Relaxed surfaces of NbClIBr2 (C2/m)

Miller indices refer to the conventional cell with roughly a = 12.6 Å, b = 7.3 Å, c = 8.7 Å, beta = 131.0°. A slab's termination, or an adsorbate's site, needn't be the most stable one. Unless it was free, the lattice is the bulk crystal's, which may come from another functional.

A (001) slab (8 Br, 4 Cl, 4 I and 4 Nb atoms), relaxed in r2SCAN+rVV10:
20
Lattice="7.2812 0 0 -3.6406 6.2998 0 0 0 25.3446" pbc="T T F"
Br 1.881 1.957 7.385
Br 5.4 1.957 7.385
Cl 0 5.286 8.321
I 3.641 5.25 8.27
Nb 2.14 0.569 9.405
Nb 5.141 0.569 9.405
Cl 3.641 2.141 10.51
I 0 2.19 10.516
Br -1.782 5.475 11.422
Br 1.782 5.475 11.422
Br 1.782 2.516 13.922
Br 5.499 2.516 13.922
I 0 5.8 14.828
Cl 3.641 5.85 14.835
Nb 1.5 1.122 15.939
Nb 5.781 1.122 15.939
Cl 0 2.705 17.024
I 3.641 2.741 17.075
Br -1.881 6.033 17.96
Br 1.881 6.033 17.96

A (20-1) slab (12 Br, 6 Cl, 6 I and 6 Nb atoms), relaxed in r2SCAN+rVV10:
30
Lattice="7.2812 0 0 -3.6406 6.5451 0 0 0 30.4425" pbc="T T F"
I 0 1.66 7.369
Cl 3.641 1.652 7.435
Br -1.765 5.074 7.424
Br 1.765 5.074 7.424
Nb 2.14 0.453 8.937
Nb 5.141 0.453 8.937
Cl 0 5.812 10.448
Br 1.857 2.378 10.453
Br 5.424 2.378 10.453
I 3.641 5.777 10.479
Cl 0 1.208 13.727
I 3.641 1.232 13.686
Br -1.862 4.633 13.687
Br 1.862 4.633 13.687
Nb 1.499 0 15.221
Nb 5.782 0 15.221
Cl 3.641 5.337 16.716
Br 1.779 1.912 16.755
Br 5.502 1.912 16.755
I 0 5.313 16.757
Cl 3.641 0.733 19.995
I 0 0.768 19.963
Br -1.784 4.167 19.99
Br 1.784 4.167 19.99
Nb -1.501 6.092 21.506
Nb 1.501 6.092 21.506
Br 1.876 1.471 23.019
Br 5.406 1.471 23.019
Cl 0 4.893 23.008
I 3.641 4.885 23.074

A (20-3) slab (16 Br, 8 Cl, 8 I and 8 Nb atoms), relaxed in r2SCAN+rVV10:
40
Lattice="7.2812 0 0 -3.6406 14.6899 0 0 0 28.0233" pbc="T T F"
Br -1.749 9.533 7.394
Br 1.749 9.533 7.394
I 3.641 7.193 9.48
Cl 0 7.25 9.52
Nb -1.504 9.146 9.811
Nb 1.504 9.146 9.811
Br 1.881 3.759 10.108
Br 5.4 3.759 10.108
Cl 0 11.04 10.138
I 3.641 11.105 10.101
I 0 1.438 12.229
Br -1.785 8.757 12.232
Br 1.785 8.757 12.232
Cl 3.641 1.498 12.268
Nb 2.14 3.4 12.532
Nb 5.142 3.4 12.532
Cl 3.641 5.299 12.828
I 0 5.351 12.815
Br -1.857 12.802 13.069
Br 1.857 12.802 13.069
Br 1.857 3.042 14.954
Br 5.424 3.042 14.954
I 0 10.493 15.209
Cl 3.641 10.545 15.195
Nb -2.14 12.444 15.491
Nb 2.14 12.444 15.491
Br 1.785 7.087 15.791
Br 5.496 7.087 15.791
Cl 3.641 14.346 15.756
I 0 14.406 15.794
I 3.641 4.739 17.922
Cl 0 4.804 17.885
Br -1.881 12.085 17.915
Br 1.881 12.085 17.915
Nb -1.504 6.698 18.212
Nb 1.504 6.698 18.212
Cl 0 8.594 18.503
I 3.641 8.651 18.544
Br 1.749 6.311 20.629
Br 5.532 6.311 20.629

A (10-1) slab (12 Br, 6 Cl, 6 I and 6 Nb atoms), relaxed in r2SCAN+rVV10:
30
Lattice="7.2812 0 0 0 9.4672 0 0 0 28.2991" pbc="T T F"
Br 1.748 9.068 7.34
Br 5.533 9.068 7.34
I 3.641 1.947 9.412
Cl 0 1.897 9.469
Nb 1.504 9.464 9.756
Nb 5.778 9.464 9.756
I 3.641 7.504 10.053
Cl 0 7.573 10.081
Br 1.865 4.493 11.734
Br 5.416 4.493 11.734
Br 1.787 0.391 12.175
Br 5.494 0.391 12.175
I 0 6.845 13.825
Cl 3.641 6.796 13.836
Nb 2.142 4.9 14.15
Nb 5.14 4.9 14.15
I 0 2.955 14.474
Cl 3.641 3.004 14.464
Br 1.787 9.409 16.124
Br 5.494 9.409 16.124
Br 1.865 5.307 16.566
Br 5.416 5.307 16.566
Cl 0 2.227 18.218
I 3.641 2.296 18.246
Nb 1.504 0.336 18.544
Nb 5.778 0.336 18.544
Cl 0 7.903 18.83
I 3.641 7.852 18.887
Br 1.748 0.732 20.959
Br 5.533 0.732 20.959

A (100) slab (12 Br, 6 Cl, 6 I and 6 Nb atoms), relaxed in r2SCAN+rVV10:
30
Lattice="7.2812 0 0 0 8.6847 0 0 0 28.1473" pbc="T T F"
I 0 4.279 7.343
Cl 3.641 4.285 7.413
Br 1.876 6.952 9.016
Br 5.406 6.952 9.016
Nb 2.139 4.519 9.318
Nb 5.143 4.519 9.318
Br 1.868 2.089 9.614
Br 5.413 2.089 9.614
Cl 3.641 4.745 11.227
I 0 4.762 11.27
I 3.641 8.446 12.12
Cl 0 8.461 12.165
Br 1.778 2.433 13.778
Br 5.503 2.433 13.778
Nb 1.499 0 14.074
Nb 5.783 0 14.074
Br 1.778 6.251 14.369
Br 5.503 6.251 14.369
Cl 0 0.223 15.982
I 3.641 0.238 16.027
I 0 3.922 16.877
Cl 3.641 3.94 16.92
Br 1.868 6.596 18.534
Br 5.413 6.596 18.534
Nb 2.139 4.166 18.829
Nb 5.143 4.166 18.829
Br 1.876 1.733 19.132
Br 5.406 1.733 19.132
Cl 3.641 4.4 20.735
I 0 4.406 20.804

A (31-1) slab (12 Br, 6 Cl, 6 I and 6 Nb atoms), relaxed in r2SCAN+rVV10:
30
Lattice="7.4894 0 0 1.7063 11.2039 0 0 0 25.195" pbc="T T F"
Br 6.055 10.719 6.549
Cl 1.712 10.281 7.559
Br 7.142 2.325 8.307
Nb 5.6 0.451 8.42
I 3.534 2.189 8.876
Br 7.037 7.83 8.918
I 3.287 7.558 9.175
Nb 8.717 9.43 9.776
Cl 6.862 10.849 10.601
Br 1.509 4.86 10.828
Br 2.859 10.991 10.784
Cl 5.078 4.95 11.071
Nb 3.217 6.322 11.843
I 8.522 8.147 12.357
Br 4.686 8.193 12.461
Br 3.214 2.348 12.734
I 6.868 2.394 12.838
Nb 4.684 4.219 13.352
Cl 2.823 5.592 14.124
Br 6.391 5.682 14.367
Br 6.748 10.755 14.411
Cl 2.745 10.897 14.594
Nb 6.672 1.112 15.419
I 4.613 2.984 16.02
Br 0.863 2.712 16.277
I 4.366 8.353 16.319
Nb 2.3 10.091 16.775
Br 8.247 8.217 16.888
Cl 6.188 0.261 17.636
Br 3.552 11.026 18.646

A (110) slab (12 Br, 6 Cl, 6 I and 6 Nb atoms), relaxed in r2SCAN+rVV10:
30
Lattice="7.2761 0 0 2.3096 7.1244 0 0 0 29.707" pbc="T T F"
Br 5.683 1.375 6.8
Br 2.806 4.666 7.151
I 6.504 5.249 7.478
Cl 1.423 0.656 8.004
Nb 8.836 6.563 8.021
Nb 0.773 0.499 10.324
Br 6.803 2.634 10.261
Cl 8.225 6.372 10.299
Br 4.31 5.509 10.655
I 3.183 1.947 10.759
I 0.422 0.57 13.205
Br 1.555 4.043 13.244
Br 6.281 6.924 13.595
Nb 2.887 2.014 13.676
Cl 5.005 3.224 13.683
Cl 2.281 1.855 16.024
Nb 4.399 3.065 16.031
Br 3.315 5.28 16.113
Br 5.731 1.036 16.463
I 6.864 4.51 16.502
I 4.103 3.132 18.948
Br 5.286 6.694 19.052
Br 7.759 2.445 19.446
Nb 6.513 4.58 19.383
Cl 8.647 5.831 19.408
Cl 5.863 4.423 21.703
Nb 8.036 5.641 21.686
I 3.092 6.954 22.229
Br 4.48 0.414 22.556
Br 1.603 3.705 22.908
